Relaxed structures from a DFT study of the fcc Cu(111) / about 10 Å of melt-quenched Ta2ON / fcc Cu(111) junction

They can include metastable forms and reference structures, such as a clean host or a free molecule. Learned potentials proposed many of the starting structures, and made any amorphous part.

One of the parted halves (Cu84N15O15Ta30), relaxed in r2SCAN with the first 28 atoms held:
144
Lattice="8.7589 0 0 2.1897 8.8497 0 0 0 42" pbc="T T F"
Cu 2.92 0 6.5
Cu 7.299 0 6.5
Cu 0.73 1.264 6.5
Cu 5.109 1.264 6.5
Cu 2.92 2.528 6.5
Cu 7.299 2.528 6.5
Cu 5.109 3.793 6.5
Cu 9.489 3.793 6.5
Cu 2.92 5.057 6.5
Cu 7.299 5.057 6.5
Cu 5.109 6.321 6.5
Cu 9.489 6.321 6.5
Cu 2.92 7.585 6.5
Cu 7.299 7.585 6.5
Cu 1.46 0 8.564
Cu 5.839 0 8.564
Cu 3.65 1.264 8.564
Cu 8.029 1.264 8.564
Cu 1.46 2.528 8.564
Cu 5.839 2.528 8.564
Cu 3.65 3.793 8.564
Cu 8.029 3.793 8.564
Cu 1.46 5.057 8.564
Cu 5.839 5.057 8.564
Cu 3.65 6.321 8.564
Cu 8.029 6.321 8.564
Cu 5.839 7.585 8.564
Cu 10.219 7.585 8.564
Cu 2.165 1.246 10.611
Cu 4.387 2.52 10.618
Cu 8.745 2.52 10.635
Cu 2.183 3.788 10.577
Cu 6.606 3.796 10.62
Cu 4.403 5.052 10.585
Cu 8.762 5.072 10.611
Cu 2.18 6.344 10.576
Cu 6.585 6.334 10.633
Cu 4.383 7.584 10.623
Cu 8.741 7.619 10.643
Cu 4.367 0.013 10.656
Cu 8.727 0.008 10.651
Cu 6.551 1.269 10.687
Cu 2.917 5.086 12.534
Cu 2.89 2.495 12.596
Cu 5.194 3.773 12.613
Cu 9.48 3.789 12.635
Cu 9.494 6.361 12.64
Cu 2.884 0.013 12.719
Cu 0.677 1.252 12.73
Cu 7.339 5.071 12.72
Cu 5.126 6.291 12.657
Cu 2.919 7.591 12.666
Cu 7.283 7.612 12.747
Cu 7.261 0.012 12.843
Cu 5.068 1.263 12.814
Cu 7.292 2.499 12.784
Cu 3.693 3.832 14.415
Cu 1.524 5.055 14.611
Cu 1.471 2.562 14.698
Cu 3.666 6.272 14.697
Cu 5.724 7.557 14.728
Cu 8.076 3.756 14.798
Cu 5.897 5.036 14.809
Cu 8.115 6.369 14.786
Cu 10.309 7.54 14.802
Cu 3.581 8.848 14.819
Cu 3.545 1.319 14.942
Cu 5.771 2.51 14.947
Cu 5.717 0.004 15.041
Cu 7.995 1.253 15.119
Ta 3.66 3.458 16.818
Ta 9.116 5.087 16.914
Ta 6.813 7.06 17.043
Ta 1.357 1.541 17.133
Ta 9.464 8.11 17.111
Ta 7.14 2.928 17.234
Ta 3.774 7.263 17.189
N 1.828 3.62 17.48
N 7.165 4.969 17.512
O 3.978 5.306 17.486
N 5.161 8.703 17.561
Ta 4.65 1.016 17.653
O 1.606 6.435 17.991
O 2.563 8.725 17.973
O 6.682 0.914 18.122
N 5.307 3.157 18.225
N 8.64 2.42 18.463
Ta 5.505 5.304 18.743
O 6.774 6.86 19.073
O 4.053 6.98 19.359
Ta 1.626 3.107 19.524
Ta 2.502 0.225 19.597
N 4.41 0.65 19.75
Ta 7.831 1.177 19.877
N 3.422 4.393 19.979
O 9.2 4.927 19.959
Ta 2.235 5.979 20.005
Ta 4.495 2.673 20.072
N 9.136 8.195 20.396
O 0.67 0.133 20.733
N 6.47 2.167 20.803
O 6.04 5.396 20.792
Ta 7.907 6.505 20.822
O 9.035 2.529 21.073
Ta 5.424 0.331 21.599
O 5.186 8.822 21.759
N 3.102 6.438 22.015
Ta 3.247 4.33 22.132
Ta 9.322 4.297 22.101
Ta 10.354 7.846 22.081
Ta 1.659 1.468 22.183
N 4.468 2.594 22.161
Ta 5.338 6.786 22.236
Ta 6.257 3.967 22.317
N 0.236 0.6 23.206
O 6.729 2.407 23.644
O 5.221 0.377 23.714
Ta 7.923 6.434 23.652
O 2.743 1.469 23.94
O 4.358 7.138 24.101
N 9.665 7.49 24.078
Ta 4.642 2.46 24.174
N 9.23 4.829 24.192
Ta 2.245 5.91 24.167
Ta 7.39 0.635 24.264
N 3.456 4.167 24.33
Ta 1.677 3.132 24.676
Ta 5.227 5.265 24.725
Ta 5.856 8.274 24.768
Ta 7.615 3.755 24.942
Cu 7.233 6.592 26.293
Cu 9.603 7.781 26.329
Cu 0.854 0.332 26.392
Cu 5.336 0.349 26.568
Cu 3.131 1.596 26.585
Cu 7.499 1.586 26.649
Cu 5.42 2.99 26.619
Cu 9.608 5.302 26.641
Cu 3.114 4.142 26.712
Cu 3.046 6.624 26.723
Cu 0.824 2.821 26.988
Cu 5.131 7.953 27.106
Cu 5.214 5.441 27.264
Cu 7.464 4.245 27.374

One of the parted halves (Cu56), relaxed in r2SCAN with the first 28 atoms held:
56
Lattice="8.7589 0 0 2.1897 8.8497 0 0 0 42" pbc="T T F"
Cu 4.525 0.835 33.053
Cu 8.904 0.835 33.053
Cu 2.335 2.099 33.053
Cu 6.715 2.099 33.053
Cu 4.525 3.363 33.053
Cu 8.904 3.363 33.053
Cu 2.335 4.628 33.053
Cu 6.715 4.628 33.053
Cu 4.525 5.892 33.053
Cu 8.904 5.892 33.053
Cu 2.335 7.156 33.053
Cu 6.715 7.156 33.053
Cu 4.525 8.42 33.053
Cu 8.904 8.42 33.053
Cu 3.065 0.835 35.117
Cu 7.444 0.835 35.117
Cu 0.875 2.099 35.117
Cu 5.255 2.099 35.117
Cu 3.065 3.363 35.117
Cu 7.444 3.363 35.117
Cu 5.255 4.628 35.117
Cu 9.634 4.628 35.117
Cu 3.065 5.892 35.117
Cu 7.445 5.892 35.117
Cu 5.255 7.156 35.117
Cu 9.634 7.156 35.117
Cu 3.065 8.42 35.117
Cu 7.444 8.42 35.117
Cu 3.073 0.838 28.96
Cu 7.452 0.838 28.959
Cu 0.883 2.103 28.959
Cu 5.263 2.102 28.96
Cu 3.073 3.366 28.959
Cu 7.453 3.366 28.958
Cu 5.263 4.631 28.959
Cu 9.642 4.631 28.959
Cu 3.073 5.894 28.959
Cu 7.453 5.895 28.959
Cu 5.262 7.159 28.959
Cu 9.642 7.159 28.959
Cu 3.073 8.423 28.96
Cu 7.452 8.423 28.96
Cu 1.611 0.836 30.999
Cu 5.992 0.835 31
Cu 3.802 2.1 31
Cu 8.181 2.1 30.999
Cu 1.612 3.364 30.999
Cu 5.991 3.364 30.999
Cu 3.802 4.628 30.999
Cu 8.181 4.628 30.999
Cu 1.612 5.892 30.999
Cu 5.991 5.893 30.999
Cu 3.802 7.157 30.999
Cu 8.181 7.157 30.999
Cu 5.991 8.421 31
Cu 10.371 8.42 31

One of the parted halves (Cu70), relaxed in r2SCAN with the first 28 atoms held:
70
Lattice="8.7589 0 0 2.1897 8.8497 0 0 0 42" pbc="T T F"
Cu 2.92 0 6.5
Cu 7.299 0 6.5
Cu 0.73 1.264 6.5
Cu 5.109 1.264 6.5
Cu 2.92 2.528 6.5
Cu 7.299 2.528 6.5
Cu 5.109 3.793 6.5
Cu 9.489 3.793 6.5
Cu 2.92 5.057 6.5
Cu 7.299 5.057 6.5
Cu 5.109 6.321 6.5
Cu 9.489 6.321 6.5
Cu 2.92 7.585 6.5
Cu 7.299 7.585 6.5
Cu 1.46 0 8.564
Cu 5.839 0 8.564
Cu 3.65 1.264 8.564
Cu 8.029 1.264 8.564
Cu 1.46 2.528 8.564
Cu 5.839 2.528 8.564
Cu 3.65 3.793 8.564
Cu 8.029 3.793 8.564
Cu 1.46 5.057 8.564
Cu 5.839 5.057 8.564
Cu 3.65 6.321 8.564
Cu 8.029 6.321 8.564
Cu 5.839 7.585 8.564
Cu 10.219 7.585 8.564
Cu 4.377 0.004 10.623
Cu 8.757 0.003 10.623
Cu 2.187 1.268 10.624
Cu 6.566 1.268 10.623
Cu 4.377 2.532 10.623
Cu 8.756 2.531 10.624
Cu 2.187 3.796 10.624
Cu 6.567 3.796 10.624
Cu 4.377 5.06 10.623
Cu 8.756 5.06 10.623
Cu 2.187 6.324 10.623
Cu 6.567 6.324 10.623
Cu 4.377 7.589 10.624
Cu 8.757 7.589 10.622
Cu 2.914 0.007 12.684
Cu 7.294 0.007 12.683
Cu 0.725 1.271 12.684
Cu 5.103 1.271 12.683
Cu 2.915 2.535 12.684
Cu 7.294 2.535 12.685
Cu 5.104 3.799 12.684
Cu 9.483 3.799 12.683
Cu 2.915 5.064 12.684
Cu 7.294 5.063 12.683
Cu 5.104 6.328 12.683
Cu 9.484 6.328 12.682
Cu 2.915 7.592 12.684
Cu 7.294 7.592 12.682
Cu 1.456 0.014 14.727
Cu 5.835 0.014 14.724
Cu 3.646 1.278 14.727
Cu 8.025 1.277 14.727
Cu 1.456 2.543 14.725
Cu 5.835 2.542 14.726
Cu 3.646 3.807 14.727
Cu 8.025 3.806 14.727
Cu 1.456 5.071 14.725
Cu 5.836 5.071 14.726
Cu 3.646 6.335 14.727
Cu 8.026 6.335 14.725
Cu 5.836 7.599 14.726
Cu 10.215 7.599 14.725

One of the parted halves (Cu70N15O15Ta30), relaxed in r2SCAN with the first 28 atoms held:
130
Lattice="8.7589 0 0 2.1897 8.8497 0 0 0 42" pbc="T T F"
Cu 2.081 0.306 33.173
Cu 6.46 0.306 33.173
Cu 4.27 1.57 33.173
Cu 8.65 1.57 33.173
Cu 2.081 2.834 33.173
Cu 6.46 2.834 33.173
Cu 4.27 4.099 33.173
Cu 8.65 4.099 33.173
Cu 2.081 5.363 33.173
Cu 6.46 5.363 33.173
Cu 4.27 6.627 33.173
Cu 8.65 6.627 33.173
Cu 2.081 7.891 33.173
Cu 6.46 7.891 33.173
Cu 0.621 0.306 35.237
Cu 5 0.306 35.237
Cu 2.811 1.57 35.237
Cu 7.19 1.57 35.237
Cu 5 2.834 35.237
Cu 9.38 2.834 35.237
Cu 2.811 4.099 35.237
Cu 7.19 4.099 35.237
Cu 5 5.363 35.237
Cu 9.38 5.363 35.237
Cu 2.811 6.627 35.237
Cu 7.19 6.627 35.237
Cu 5 7.891 35.237
Cu 9.38 7.891 35.237
N 3.909 7.553 16.641
O 5.993 2.624 16.719
O 3.107 4.2 16.811
N 9.499 7.534 16.765
O 6.958 5.057 17.148
Ta 2.233 6.083 17.073
Ta 1.643 2.764 17.213
Ta 5.927 0.103 17.295
Ta 2.937 0.326 17.275
Ta 2.363 8.817 17.351
Ta 5.183 6.244 17.554
N 6.671 7.609 17.7
Ta 4.486 3.037 17.805
Ta 7.613 3.244 17.85
Ta 8.314 6.204 18.146
O 7.32 1.189 18.257
O 4.573 1.179 18.481
O 9.346 2.646 18.869
N 1.575 5.819 18.864
N 4.796 4.741 18.959
N 2.504 8.545 19.287
O 7.787 4.516 19.45
Ta 1.688 1.153 19.711
Ta 3.639 6.846 19.755
Ta 6.315 8.291 19.779
Ta 9.205 8.81 20.084
N 7.996 6.964 20.187
Ta 5.908 3.922 20.415
Ta 9.574 5.619 20.609
N 6.698 1.996 20.697
N 3.411 1.075 20.911
O 2.843 5.517 21.06
N 5.231 6.848 21.152
O 10.18 7.445 21.261
O 0.972 3.818 21.429
N 0.895 1.106 21.731
N 4.479 3.436 21.704
Ta 5.231 1.257 21.969
Ta 8.184 2.51 21.996
O 7.258 4.525 22.109
Ta 2.583 2.672 22.172
Ta 6.991 6.845 22.228
Ta 4.613 8.634 22.457
Ta 4.116 5.389 22.551
Ta 10.439 8.648 22.904
N 3.449 7.145 23.597
O 9.149 7.124 23.564
N 2.675 4.243 23.743
N 2.473 1.554 23.928
O 5.195 1.371 24.059
O 5.145 4.505 24.094
Ta 7.155 4.355 24.201
O 9.03 4.863 24.258
Ta 1.874 6.076 24.547
Ta 7.73 8.247 24.467
Ta 7.277 1.698 24.593
Ta 1.131 3.075 24.717
Ta 5.408 6.617 24.734
Ta 3.984 2.874 24.787
Ta 1.381 0.083 24.946
Cu 6.428 2.907 26.828
Cu 8.599 6.603 26.813
Cu 1.974 7.813 26.825
Cu 6.47 0.315 26.904
Cu 8.743 1.529 26.857
Cu 6.459 5.387 26.889
Cu 6.445 7.894 26.854
Cu 2.208 2.784 27.017
Cu 8.616 4.024 26.971
Cu 2.049 5.269 26.968
Cu 4.153 6.681 26.985
Cu 4.348 1.565 27.063
Cu 4.276 4.177 27.062
Cu 2.209 0.319 27.246
Cu 0.587 0.286 29.037
Cu 7.189 1.58 28.961
Cu 9.398 2.819 29.041
Cu 7.182 4.1 29.021
Cu 9.36 5.355 29.002
Cu 7.2 6.62 28.997
Cu 9.363 7.877 28.994
Cu 5.01 0.273 29.052
Cu 5.023 2.851 29.074
Cu 2.814 4.116 29.103
Cu 5.015 5.39 29.055
Cu 2.782 6.626 29.057
Cu 5.032 7.855 29.122
Cu 2.85 1.601 29.167
Cu 3.55 0.298 31.145
Cu 7.905 0.297 31.085
Cu 1.336 1.56 31.125
Cu 5.734 1.557 31.103
Cu 7.914 2.818 31.087
Cu 1.341 4.097 31.117
Cu 5.737 4.096 31.115
Cu 3.549 5.372 31.125
Cu 7.924 5.353 31.093
Cu 5.749 6.615 31.135
Cu 10.1 6.619 31.101
Cu 3.536 7.889 31.119
Cu 7.923 7.873 31.105
Cu 3.551 2.847 31.154
